Relaxed structures from a DFT study of the reaction O-Hf(NEtMe)3* → O-HfH(NEtMe)2* + MeN=CHMe (β-hydride elimination; following O-H* + Hf(NEtMe)4 → O-Hf(NEtMe)3* + HNEtMe; the grafted Hf is bonded to one O and one OH of the surface) on α-cristobalite SiO2(101) with 4.9 single silanols per nm²

They can include metastable forms and reference structures, such as a clean host or a free molecule. Learned potentials proposed many of the starting structures, and made any amorphous part.

A slab (C6H32HfN2O64Si32), relaxed in r2SCAN+rVV10 with the first 40 atoms held:
137
Lattice="12.8567 0 0 -2.0524 12.6918 0 0 0 25" pbc="T T F"
H 7.08 2.814 6
H 3.353 5.987 6
H -0.375 9.16 6
H 8.755 12.333 6
H 1.73 0.184 6.474
H 10.859 3.357 6.474
H 7.132 6.53 6.474
H 3.405 9.703 6.474
O 5.86 1.102 7.332
O 2.133 4.275 7.332
O 11.262 7.448 7.332
O 7.535 10.621 7.332
Si 6.589 2.542 7.355
Si 2.862 5.715 7.355
Si -0.866 8.888 7.355
Si 8.264 12.061 7.355
Si 2.254 0.295 7.843
O 9.267 0.518 7.774
Si 11.383 3.467 7.843
O 5.539 3.691 7.774
Si 7.656 6.64 7.843
O 1.812 6.864 7.774
Si 3.929 9.813 7.843
O 10.941 10.037 7.774
O 0 2.816 7.898
O 9.129 5.989 7.898
O 5.402 9.162 7.898
O 1.675 12.335 7.898
Si 5.232 0.017 8.345
O 2.383 1.84 8.29
Si 1.505 3.19 8.345
O 11.512 5.013 8.29
Si 10.634 6.363 8.345
O 7.785 8.186 8.29
Si 6.907 9.536 8.345
O 4.058 11.358 8.29
O 7.806 2.577 8.414
O 4.078 5.75 8.414
O 0.351 8.923 8.414
O 9.481 12.096 8.414
Si 5.379 4.893 8.85
Si 1.65 8.062 8.849
Si 9.106 1.719 8.854
O 10.408 2.675 8.864
O 6.68 5.851 8.862
O 2.95 9.021 8.863
Si 10.779 11.238 8.853
O -0.775 12.193 8.864
O 5.223 0.669 9.821
O 1.525 3.82 9.83
O 10.663 7.012 9.82
O 6.914 10.19 9.823
O 5.205 4.317 10.347
O 1.47 7.441 10.329
O 10.573 10.664 10.348
O 8.928 1.149 10.358
O 9.225 5.335 11.227
O 5.456 8.538 11.235
Si 4.556 0.45 11.273
O 0.092 2.155 11.27
Si 0.867 3.58 11.28
Si 9.996 6.758 11.26
Si 6.257 9.943 11.27
O 1.72 11.727 11.267
O 3.57 1.671 11.639
O -0.16 4.786 11.608
O 8.964 7.954 11.595
O 5.245 11.147 11.646
Si 9.415 1.361 11.891
Si 5.691 4.55 11.874
Si 1.948 7.682 11.857
Si 11.076 10.847 11.879
O 10.88 0.74 12.145
O 7.158 3.929 12.129
O 3.419 7.073 12.131
O -0.314 10.216 12.079
O 5.824 6.121 12.223
O 2.073 9.256 12.163
O 9.533 2.925 12.27
O -1.659 12.409 12.276
O 5.756 0.485 12.363
Si 12.432 1.103 12.395
O 2.016 3.62 12.415
Si 8.703 4.305 12.372
O 11.155 6.784 12.389
Si 4.96 7.476 12.363
O 7.425 9.95 12.388
Si 1.229 10.622 12.36
Si -0.378 5.923 12.744
Si 8.743 9.078 12.741
Si 5.01 12.32 12.732
O 8.356 0.584 12.843
Si 3.364 2.801 12.794
O 4.633 3.803 12.834
O 0.895 6.918 12.822
O 10.021 10.063 12.828
O 8.929 5.003 13.829
O 5.186 8.147 13.833
O 1.504 11.195 13.823
O -0.212 1.766 13.869
H 0.686 1.729 14.226
O 3.064 2.158 14.244
H 9.833 4.958 14.172
O -0.726 5.225 14.175
H 6.097 8.121 14.159
O 8.386 8.358 14.16
O 4.62 11.65 14.19
H 8.747 7.477 14.309
H -0.299 4.386 14.375
H 4.994 10.789 14.416
H 3.791 1.713 14.743
H 2.635 8.498 14.822
H -1.032 10.463 15.146
H 1.903 0.103 15.189
H 10.538 11.657 15.371
H 4.9 0.827 15.463
Hf 2.457 11.67 15.473
C -1.436 11.21 15.833
C 2.379 8.352 15.874
H 2.276 7.279 16.042
H 1.407 8.817 16.064
C -0.387 12.278 16.125
N 3.577 10.372 16.541
H 4.415 8.448 16.566
H 11.097 10.699 16.741
N 0.856 11.751 16.685
H 1.25 0.349 16.801
C 3.454 8.949 16.765
H 5.619 10.65 17.071
H 4.623 12.106 17.113
C 4.612 11.023 17.314
H 3.217 8.753 17.824
C 0.711 11.287 18.05
H -0.008 10.463 18.136
H 1.67 10.929 18.427
H 4.464 10.899 18.396
H 0.363 12.095 18.709

A slab (C6H32HfN2O64Si32), relaxed in r2SCAN+rVV10 with the first 40 atoms held:
137
Lattice="12.8567 0 0 -2.0524 12.6918 0 0 0 25" pbc="T T F"
H 7.08 2.814 6
H 3.353 5.987 6
H -0.375 9.16 6
H 8.755 12.333 6
H 1.73 0.184 6.474
H 10.859 3.357 6.474
H 7.132 6.53 6.474
H 3.405 9.703 6.474
O 5.86 1.102 7.332
O 2.133 4.275 7.332
O 11.262 7.448 7.332
O 7.535 10.621 7.332
Si 6.589 2.542 7.355
Si 2.862 5.715 7.355
Si -0.866 8.888 7.355
Si 8.264 12.061 7.355
Si 2.254 0.295 7.843
O 9.267 0.518 7.774
Si 11.383 3.467 7.843
O 5.539 3.691 7.774
Si 7.656 6.64 7.843
O 1.812 6.864 7.774
Si 3.929 9.813 7.843
O 10.941 10.037 7.774
O 0 2.816 7.898
O 9.129 5.989 7.898
O 5.402 9.162 7.898
O 1.675 12.335 7.898
Si 5.232 0.017 8.345
O 2.383 1.84 8.29
Si 1.505 3.19 8.345
O 11.512 5.013 8.29
Si 10.634 6.363 8.345
O 7.785 8.186 8.29
Si 6.907 9.536 8.345
O 4.058 11.358 8.29
O 7.806 2.577 8.414
O 4.078 5.75 8.414
O 0.351 8.923 8.414
O 9.481 12.096 8.414
Si 1.651 8.062 8.85
Si 9.106 1.719 8.854
O 10.407 2.675 8.864
Si 5.379 4.893 8.85
O 6.68 5.85 8.862
O 2.951 9.022 8.863
Si 10.779 11.237 8.853
O -0.775 12.192 8.864
O 5.224 0.667 9.821
O 1.527 3.823 9.829
O 10.664 7.01 9.82
O 6.914 10.191 9.822
O 5.204 4.318 10.348
O 1.471 7.445 10.331
O 10.569 10.663 10.348
O 8.929 1.15 10.359
O 9.216 5.341 11.229
O 5.457 8.541 11.238
Si 4.556 0.451 11.273
O 0.089 2.158 11.258
Si 0.864 3.581 11.276
Si 9.995 6.761 11.26
Si 6.257 9.947 11.271
O 1.721 11.729 11.274
O 3.569 1.674 11.631
O -0.162 4.787 11.604
O 8.969 7.963 11.593
O 5.245 11.152 11.645
Si 9.414 1.365 11.892
Si 5.686 4.551 11.877
Si 1.946 7.686 11.861
Si 11.074 10.85 11.877
O 10.879 0.746 12.149
O 7.153 3.931 12.134
O 3.418 7.08 12.137
O -0.316 10.218 12.074
O 5.819 6.122 12.225
O 2.069 9.259 12.171
O 9.529 2.93 12.267
O -1.66 12.413 12.267
O 5.757 0.491 12.362
Si 12.433 1.107 12.389
O 2.011 3.617 12.414
Si 8.698 4.309 12.374
O 11.152 6.783 12.39
Si 4.96 7.48 12.366
O 7.427 9.955 12.388
Si 1.224 10.625 12.367
Si -0.38 5.922 12.742
Si 8.745 9.084 12.742
Si 5.009 12.323 12.731
O 8.354 0.587 12.844
Si 3.359 2.798 12.79
O 4.626 3.803 12.835
O 0.893 6.917 12.821
O 10.022 10.071 12.835
O 8.927 5.005 13.831
O 5.191 8.151 13.836
O 1.488 11.198 13.831
O -0.197 1.776 13.858
H 0.704 1.742 14.207
O 3.057 2.143 14.235
H 9.831 4.959 14.173
O -0.726 5.22 14.172
H 6.104 8.129 14.155
O 8.384 8.357 14.156
O 4.613 11.651 14.187
H 8.744 7.476 14.303
H -0.299 4.379 14.368
H 4.981 10.787 14.411
H 3.788 1.697 14.73
H 2.65 8.486 14.836
H -0.28 12.568 15.173
H 4.907 0.835 15.44
Hf 2.45 11.681 15.473
C 2.423 8.323 15.892
H 2.363 7.247 16.054
H 1.441 8.754 16.107
C -0.376 12.38 16.248
H -1.177 11.631 16.357
H 0.324 1.35 16.535
H 4.467 8.48 16.55
N 3.566 10.376 16.53
N 0.879 11.806 16.728
H 2.03 1.744 16.828
C 3.497 8.953 16.763
C 1.263 0.977 16.951
H 5.584 10.779 17.078
H 4.503 12.171 17.099
C 4.554 11.088 17.309
H 3.283 8.755 17.826
H 1.104 0.818 18.018
C 0.788 11.33 18.094
H -0.077 10.66 18.218
H 1.688 10.773 18.356
H 4.399 10.965 18.391
H 0.675 12.145 18.819

A slab (C6H32HfN2O64Si32), relaxed in r2SCAN+rVV10 with the first 40 atoms held:
137
Lattice="12.8567 0 0 -2.0524 12.6918 0 0 0 25" pbc="T T F"
H 7.08 2.814 6
H 3.353 5.987 6
H -0.375 9.16 6
H 8.755 12.333 6
H 1.73 0.184 6.474
H 10.859 3.357 6.474
H 7.132 6.53 6.474
H 3.405 9.703 6.474
O 5.86 1.102 7.332
O 2.133 4.275 7.332
O 11.262 7.448 7.332
O 7.535 10.621 7.332
Si 6.589 2.542 7.355
Si 2.862 5.715 7.355
Si -0.866 8.888 7.355
Si 8.264 12.061 7.355
Si 2.254 0.295 7.843
O 9.267 0.518 7.774
Si 11.383 3.467 7.843
O 5.539 3.691 7.774
Si 7.656 6.64 7.843
O 1.812 6.864 7.774
Si 3.929 9.813 7.843
O 10.941 10.037 7.774
O 0 2.816 7.898
O 9.129 5.989 7.898
O 5.402 9.162 7.898
O 1.675 12.335 7.898
Si 5.232 0.017 8.345
O 2.383 1.84 8.29
Si 1.505 3.19 8.345
O 11.512 5.013 8.29
Si 10.634 6.363 8.345
O 7.785 8.186 8.29
Si 6.907 9.536 8.345
O 4.058 11.358 8.29
O 7.806 2.577 8.414
O 4.078 5.75 8.414
O 0.351 8.923 8.414
O 9.481 12.096 8.414
Si 5.38 4.894 8.85
Si 9.105 1.718 8.855
O 10.408 2.673 8.865
O 6.681 5.85 8.862
Si 1.651 8.063 8.852
O 2.951 9.022 8.863
Si 10.778 11.237 8.853
O -0.775 12.191 8.864
O 5.226 0.66 9.823
O 1.53 3.812 9.835
O 10.663 7.006 9.822
O 6.925 10.2 9.815
O 5.204 4.327 10.349
O 1.474 7.462 10.34
O 10.564 10.665 10.349
O 8.91 1.151 10.36
O 9.233 5.32 11.233
O 5.464 8.527 11.193
Si 4.554 0.44 11.272
O 0.077 2.147 11.255
Si 0.865 3.565 11.281
Si 10 6.747 11.264
Si 6.258 9.936 11.253
O 1.711 11.721 11.274
O 3.576 1.671 11.627
O -0.154 4.778 11.608
O 8.967 7.941 11.599
O 5.235 11.13 11.626
Si 9.394 1.347 11.895
Si 5.684 4.559 11.879
Si 1.946 7.696 11.873
Si 11.061 10.845 11.881
O 10.862 0.729 12.13
O 7.149 3.938 12.136
O 3.423 7.1 12.144
O -0.329 10.216 12.078
O 5.817 6.129 12.237
O 2.056 9.265 12.21
O 9.509 2.907 12.291
O -1.676 12.407 12.282
O 5.75 0.464 12.366
Si 12.411 1.1 12.384
O 2.003 3.585 12.429
Si 8.697 4.299 12.381
O 11.161 6.776 12.389
Si 4.969 7.496 12.35
O 7.421 9.941 12.376
Si 1.206 10.633 12.378
Si -0.373 5.913 12.745
Si 8.736 9.07 12.739
Si 4.998 12.287 12.729
O 8.342 0.553 12.847
Si 3.368 2.788 12.793
O 4.619 3.812 12.829
O 0.899 6.908 12.826
O 10.011 10.058 12.834
O 8.926 5.005 13.835
O 5.227 8.218 13.793
O 1.447 11.236 13.838
O -0.245 1.78 13.851
H 6.142 8.185 14.109
H 0.633 1.703 14.246
O 3.113 2.122 14.242
H 9.829 4.958 14.179
O -0.724 5.209 14.173
O 8.364 8.349 14.154
O 4.605 11.558 14.163
H 8.714 7.463 14.304
H 4.879 10.634 14.266
H -0.308 4.361 14.362
H 3.885 1.729 14.72
H 2.692 7.998 15.038
H -0.439 12.453 15.2
H 5.105 0.869 15.309
Hf 2.473 11.766 15.427
C 2.862 7.861 16.108
H 3.888 7.517 16.239
C -0.406 12.443 16.295
H 5.334 9.35 16.378
H 0.125 1.274 16.477
H 1.788 1.903 16.511
H 2.194 7.072 16.462
N 3.422 10.289 16.45
H -1.093 11.644 16.618
H 1.54 9.436 16.717
H 5.35 11.095 16.668
N 0.951 12.099 16.71
C 1.14 1.086 16.835
C 2.592 9.158 16.861
C 4.802 10.173 16.876
H 1.103 1.091 17.924
H 2.717 8.991 17.943
H 4.867 9.99 17.958
C 1.062 11.926 18.149
H 2.037 11.509 18.403
H 0.289 11.239 18.523
H 3.007 0.18 18.693

A slab (C6H32HfN2O64Si32), relaxed in r2SCAN+rVV10 with the first 40 atoms held:
137
Lattice="12.8567 0 0 -2.0524 12.6918 0 0 0 25" pbc="T T F"
H 7.08 2.814 6
H 3.353 5.987 6
H -0.375 9.16 6
H 8.755 12.333 6
H 1.73 0.184 6.474
H 10.859 3.357 6.474
H 7.132 6.53 6.474
H 3.405 9.703 6.474
O 5.86 1.102 7.332
O 2.133 4.275 7.332
O 11.262 7.448 7.332
O 7.535 10.621 7.332
Si 6.589 2.542 7.355
Si 2.862 5.715 7.355
Si -0.866 8.888 7.355
Si 8.264 12.061 7.355
Si 2.254 0.294 7.843
O 9.266 0.518 7.774
Si 11.383 3.467 7.843
O 5.539 3.691 7.774
Si 7.656 6.64 7.843
O 1.812 6.864 7.774
Si 3.929 9.813 7.843
O 10.942 10.037 7.774
O 0 2.816 7.898
O 9.129 5.989 7.898
O 5.402 9.162 7.898
O 1.675 12.335 7.898
Si 5.232 0.017 8.345
O 2.383 1.84 8.29
Si 1.505 3.19 8.345
O 11.512 5.013 8.29
Si 10.634 6.363 8.345
O 7.785 8.186 8.29
Si 6.907 9.536 8.345
O 4.058 11.358 8.29
O 7.806 2.577 8.414
O 4.078 5.75 8.414
O 0.351 8.923 8.414
O 9.48 12.096 8.414
Si 1.651 8.062 8.849
Si 9.106 1.719 8.854
O 10.408 2.675 8.865
Si 5.379 4.893 8.85
O 6.68 5.851 8.862
O 2.95 9.022 8.863
Si 10.779 11.238 8.852
O -0.775 12.193 8.864
O 5.224 0.672 9.82
O 1.524 3.819 9.831
O 10.66 7.011 9.821
O 6.914 10.191 9.822
O 5.205 4.318 10.348
O 1.473 7.441 10.329
O 10.575 10.662 10.347
O 8.928 1.144 10.356
O 9.219 5.343 11.236
O 5.456 8.543 11.24
Si 4.555 0.456 11.271
O 0.084 2.167 11.277
Si 0.865 3.587 11.281
Si 9.993 6.764 11.263
Si 6.256 9.948 11.27
O 1.717 11.735 11.265
O 3.57 1.678 11.637
O -0.155 4.8 11.607
O 8.966 7.964 11.598
O 5.244 11.153 11.643
Si 9.416 1.361 11.888
Si 5.692 4.553 11.875
Si 1.951 7.689 11.857
Si 11.079 10.852 11.875
O 10.879 0.738 12.146
O 7.157 3.93 12.133
O 3.42 7.078 12.138
O -0.312 10.219 12.08
O 5.825 6.125 12.222
O 2.077 9.263 12.154
O 9.535 2.926 12.258
O -1.654 12.416 12.263
O 5.754 0.49 12.362
Si 12.43 1.105 12.397
O 2.014 3.624 12.418
Si 8.703 4.304 12.375
O 11.153 6.791 12.392
Si 4.962 7.48 12.367
O 7.425 9.959 12.389
Si 1.232 10.627 12.357
Si -0.377 5.935 12.743
Si 8.744 9.091 12.742
Si 5.008 12.325 12.73
O 8.354 0.589 12.842
Si 3.363 2.806 12.794
O 4.631 3.809 12.835
O 0.895 6.931 12.824
O 10.023 10.075 12.829
O 8.933 4.985 13.838
O 5.19 8.147 13.838
O 1.509 11.196 13.82
O -0.213 1.752 13.876
H 0.686 1.721 14.229
O 3.066 2.161 14.244
H 9.838 4.938 14.177
O -0.725 5.239 14.176
H 6.102 8.123 14.162
O 8.385 8.379 14.164
O 4.615 11.656 14.187
H 8.785 7.521 14.345
H -0.259 4.428 14.403
H 4.994 10.799 14.422
H 3.794 1.717 14.743
H 2.643 8.478 14.874
H 1.903 0.105 15.168
H -1.042 10.468 15.169
H 10.536 11.674 15.373
H 4.901 0.841 15.46
Hf 2.461 11.683 15.467
C -1.441 11.23 15.843
C 2.414 8.334 15.933
H 2.344 7.261 16.111
H 1.436 8.778 16.14
C -0.386 12.297 16.113
N 3.573 10.388 16.544
H 4.458 8.484 16.59
N 0.858 11.776 16.678
H 1.257 0.382 16.778
C 3.491 8.968 16.795
H 11.09 10.738 16.761
H 5.593 10.782 17.096
H 4.52 12.181 17.109
C 4.564 11.099 17.322
H 3.274 8.788 17.861
C 0.716 11.33 18.049
H 0.011 10.494 18.147
H 1.68 10.994 18.434
H 4.406 10.981 18.404
H 0.353 12.141 18.695

A slab (C6H32HfN2O64Si32), relaxed in r2SCAN+rVV10 with the first 40 atoms held:
137
Lattice="12.8567 0 0 -2.0524 12.6918 0 0 0 25" pbc="T T F"
H 7.08 2.814 6
H 3.353 5.987 6
H -0.375 9.16 6
H 8.755 12.333 6
H 1.73 0.184 6.474
H 10.859 3.357 6.474
H 7.132 6.53 6.474
H 3.405 9.703 6.474
O 5.86 1.102 7.332
O 2.133 4.275 7.332
O 11.262 7.448 7.332
O 7.535 10.621 7.332
Si 6.589 2.542 7.355
Si 2.862 5.715 7.355
Si -0.866 8.888 7.355
Si 8.264 12.061 7.355
Si 2.254 0.294 7.843
O 9.266 0.518 7.774
Si 11.383 3.467 7.843
O 5.539 3.691 7.774
Si 7.656 6.64 7.843
O 1.812 6.864 7.774
Si 3.929 9.813 7.843
O 10.942 10.037 7.774
O 0 2.816 7.898
O 9.129 5.989 7.898
O 5.402 9.162 7.898
O 1.675 12.335 7.898
Si 5.232 0.017 8.345
O 2.383 1.84 8.29
Si 1.505 3.19 8.345
O 11.512 5.013 8.29
Si 10.634 6.363 8.345
O 7.785 8.186 8.29
Si 6.907 9.536 8.345
O 4.058 11.358 8.29
O 7.806 2.577 8.414
O 4.078 5.75 8.414
O 0.351 8.923 8.414
O 9.48 12.096 8.414
Si 1.648 8.063 8.847
Si 10.779 11.239 8.848
Si 9.108 1.72 8.85
O 10.407 2.677 8.864
Si 5.376 4.892 8.857
O 6.68 5.847 8.864
O 2.952 9.018 8.866
O -0.774 12.192 8.864
O 5.261 0.692 9.81
O 1.544 3.829 9.825
O 10.642 6.999 9.829
O 6.919 10.146 9.842
O 8.946 1.131 10.349
O 1.433 7.461 10.329
O 10.571 10.659 10.338
O 5.181 4.328 10.358
O 1.815 11.643 11.136
Si 4.594 0.395 11.244
O 0.108 2.149 11.23
Si 0.894 3.565 11.274
O 9.224 5.343 11.285
Si 10.009 6.758 11.293
O 5.531 8.465 11.324
Si 6.316 9.877 11.312
O -0.125 4.766 11.625
O 3.564 1.559 11.655
O 9.004 7.966 11.661
O 5.286 11.076 11.681
Si 1.951 7.652 11.847
Si -1.736 10.857 11.847
Si 9.455 1.354 11.871
Si 5.68 4.493 11.892
O 3.418 7.012 12.041
O -0.266 10.213 11.997
O 10.918 0.731 12.131
O 7.155 3.867 12.078
O 9.553 2.915 12.245
O 2.107 9.219 12.211
O -1.596 12.419 12.228
O 5.792 6.045 12.327
Si 1.275 10.606 12.267
O 5.783 0.411 12.352
Si 12.472 1.098 12.367
O 2.051 3.562 12.402
Si 8.685 4.274 12.383
O 11.195 6.766 12.391
Si 4.937 7.412 12.413
O 7.489 9.933 12.42
Si 5.067 12.289 12.712
O 8.396 0.567 12.821
Si 3.363 2.7 12.801
O 4.656 3.674 12.839
Si -0.354 5.897 12.763
O 0.922 6.893 12.836
Si 8.833 9.105 12.808
O 10.103 10.101 12.843
O 1.541 11.308 13.684
O -0.148 1.759 13.837
O 8.801 4.89 13.877
O 5.138 8.034 13.897
H 0.762 1.724 14.168
O 3.015 2.051 14.238
H 9.685 5.08 14.214
O -0.682 5.198 14.194
O 4.7 11.676 14.212
H -0.34 4.311 14.343
O 8.714 8.483 14.295
H 4.451 8.493 14.404
H 7.973 7.898 14.475
H 5.203 10.914 14.529
H 6.234 1.458 14.639
H 3.641 1.466 14.738
H 0.158 8.652 14.87
H -0.519 10.999 15.333
Hf 2.586 11.356 15.318
H 11.359 8.725 15.49
H 3.768 9.862 15.614
C 5.891 1.579 15.666
C -0.449 8.894 15.746
H 5.534 2.613 15.758
N 4.802 0.644 15.977
C -0.226 10.345 16.158
H 6.759 1.467 16.323
H -0.178 8.199 16.543
N 1.16 10.645 16.521
H 3.691 2.132 16.966
H -0.877 10.6 17.006
C 4.05 1.109 17.155
H 3.166 0.477 17.266
C 1.5 10.256 17.879
H 1.317 9.191 18.061
H 2.563 10.43 18.076
H 5.701 1.78 18.409
C 4.852 1.097 18.451
H 0.925 10.835 18.615
H 5.233 0.096 18.664
H 4.222 1.405 19.289
